Relaxed surfaces of SmNi2Si2 (I4/mmm)

Miller indices refer to the conventional cell with roughly a = 4.0 Å, c = 9.5 Å. A slab's termination, or an adsorbate's site, needn't be the most stable one. Unless it was free, the lattice is the bulk crystal's, which may come from another functional.

A (103) slab (6 Ni, 6 Si and 3 Sm atoms), relaxed in RPBE:
15
Lattice="4.0563 0 0 -2.0281 7.7628 0 0 0 21.7576" pbc="T T F"
Ni 2.028 1.407 8.06
Si 0 6.901 8.133
Sm 2.028 4.647 8.426
Si 0 2.297 8.583
Ni 2.029 7.698 8.913
Ni 0.001 6.066 10.296
Si 0 3.757 10.612
Sm 2.028 1.404 10.879
Si 2.029 6.814 11.146
Ni 2.028 4.505 11.462
Ni 0 2.873 12.845
Si 0 0.512 13.174
Sm 0 5.924 13.331
Si 2.028 3.67 13.624
Ni 2.028 1.401 13.697

A (103) slab with H added as an adsorbate (1 H, 12 Ni, 12 Si and 6 Sm atoms), relaxed in RPBE with the first 16 atoms held:
31
Lattice="2.0281 7.7628 0 -8.1126 0 0 0 0 21.7576" pbc="T T F"
Ni -6.084 1.407 6.81
Ni -2.028 1.407 6.81
Si -4.056 6.901 6.883
Si 0 6.901 6.883
Sm -6.085 4.647 7.176
Sm -2.028 4.647 7.176
Si -4.056 2.297 7.333
Si 0 2.297 7.333
Ni -6.084 7.698 7.663
Ni -2.028 7.698 7.663
Ni -4.056 6.066 9.046
Ni 0.001 6.066 9.046
Si -4.057 3.757 9.362
Si 0 3.757 9.362
Sm -6.084 1.404 9.629
Sm -2.028 1.404 9.629
Si -6.084 6.805 9.904
Si -2.027 6.819 9.893
Ni -6.083 4.495 10.212
Ni -2.03 4.515 10.219
Ni -4.066 2.898 11.609
Ni 0.005 2.9 11.61
Si -4.059 0.526 11.905
Si 0.002 0.538 11.913
Sm 0.023 5.949 12.101
Sm -4.081 5.96 12.103
Ni -2.032 1.404 12.443
Si -6.086 3.688 12.357
Si -2.032 3.664 12.354
Ni -6.082 1.426 12.476
H -6.088 5.008 13.341

A (103) slab with H added as an adsorbate (1 H, 12 Ni, 12 Si and 6 Sm atoms), relaxed in RPBE with the first 16 atoms held:
31
Lattice="2.0281 7.7628 0 -8.1126 0 0 0 0 21.7576" pbc="T T F"
Ni -6.084 1.407 6.81
Ni -2.028 1.407 6.81
Si -4.056 6.901 6.883
Si 0 6.901 6.883
Sm -6.085 4.647 7.176
Sm -2.028 4.647 7.176
Si -4.056 2.297 7.333
Si 0 2.297 7.333
Ni -6.084 7.698 7.663
Ni -2.028 7.698 7.663
Ni -4.056 6.066 9.046
Ni 0.001 6.066 9.046
Si -4.057 3.757 9.362
Si 0 3.757 9.362
Sm -6.084 1.404 9.629
Sm -2.028 1.404 9.629
Si -6.084 6.805 9.875
Si -2.027 6.815 9.899
Ni -6.081 4.504 10.228
Ni -2.032 4.505 10.208
Ni -4.06 2.922 11.598
Ni 0.002 2.936 11.619
Si -4.057 0.541 11.914
Si 0 0.564 11.948
Sm -4.079 5.977 12.105
Sm 0.022 5.975 12.107
Ni -6.077 1.448 12.408
Ni -2.036 1.449 12.402
Si -6.08 3.714 12.4
Si -2.035 3.717 12.373
H -6.085 6.895 12.87

A (103) slab with N added as an adsorbate (1 N, 12 Ni, 12 Si and 6 Sm atoms), relaxed in RPBE with the first 16 atoms held:
31
Lattice="2.0281 7.7628 0 -8.1126 0 0 0 0 21.7576" pbc="T T F"
Ni -6.084 1.407 6.81
Ni -2.028 1.407 6.81
Si -4.056 6.901 6.883
Si 0 6.901 6.883
Sm -6.085 4.647 7.176
Sm -2.028 4.647 7.176
Si -4.056 2.297 7.333
Si 0 2.297 7.333
Ni -6.084 7.698 7.663
Ni -2.028 7.698 7.663
Ni -4.056 6.066 9.046
Ni 0.001 6.066 9.046
Si -4.057 3.757 9.362
Si 0 3.757 9.362
Sm -6.084 1.404 9.629
Sm -2.028 1.404 9.629
Si -6.087 6.82 9.888
Si -2.024 6.821 9.912
Ni -6.082 4.479 10.188
Ni -2.031 4.525 10.221
Ni -4.057 2.894 11.569
Ni -0.001 2.926 11.56
Si -0.009 0.607 11.842
Si -4.045 0.54 11.918
Si -2.035 3.662 12.331
Sm -4.186 5.989 12.272
Sm 0.129 5.969 12.272
Ni -6.082 1.406 12.445
Si -6.081 3.652 12.423
Ni -2.029 1.416 12.473
N -6.076 5.133 13.272

A (103) slab with N added as an adsorbate (1 N, 12 Ni, 12 Si and 6 Sm atoms), relaxed in RPBE with the first 16 atoms held:
31
Lattice="2.0281 7.7628 0 -8.1126 0 0 0 0 21.7576" pbc="T T F"
Ni -6.084 1.407 6.81
Ni -2.028 1.407 6.81
Si -4.056 6.901 6.883
Si 0 6.901 6.883
Sm -6.085 4.647 7.176
Sm -2.028 4.647 7.176
Si -4.056 2.297 7.333
Si 0 2.297 7.333
Ni -6.084 7.698 7.663
Ni -2.028 7.698 7.663
Ni -4.056 6.066 9.046
Ni 0.001 6.066 9.046
Si -4.057 3.757 9.362
Si 0 3.757 9.362
Sm -6.084 1.404 9.629
Sm -2.028 1.404 9.629
Si -2.029 6.835 9.844
Si -6.084 6.824 9.896
Ni -6.079 4.519 10.232
Ni -2.031 4.536 10.167
Ni -4.085 2.934 11.633
Ni 0.022 2.951 11.573
Si 0.005 0.544 11.89
Si -4.072 0.627 12.05
Sm -0.114 6.037 12.245
Si -2.023 3.658 12.265
Sm -3.947 6.047 12.254
Ni -6.138 1.518 12.434
Ni -1.982 1.462 12.446
Si -6.095 3.769 12.413
N -2.021 6.984 13.084
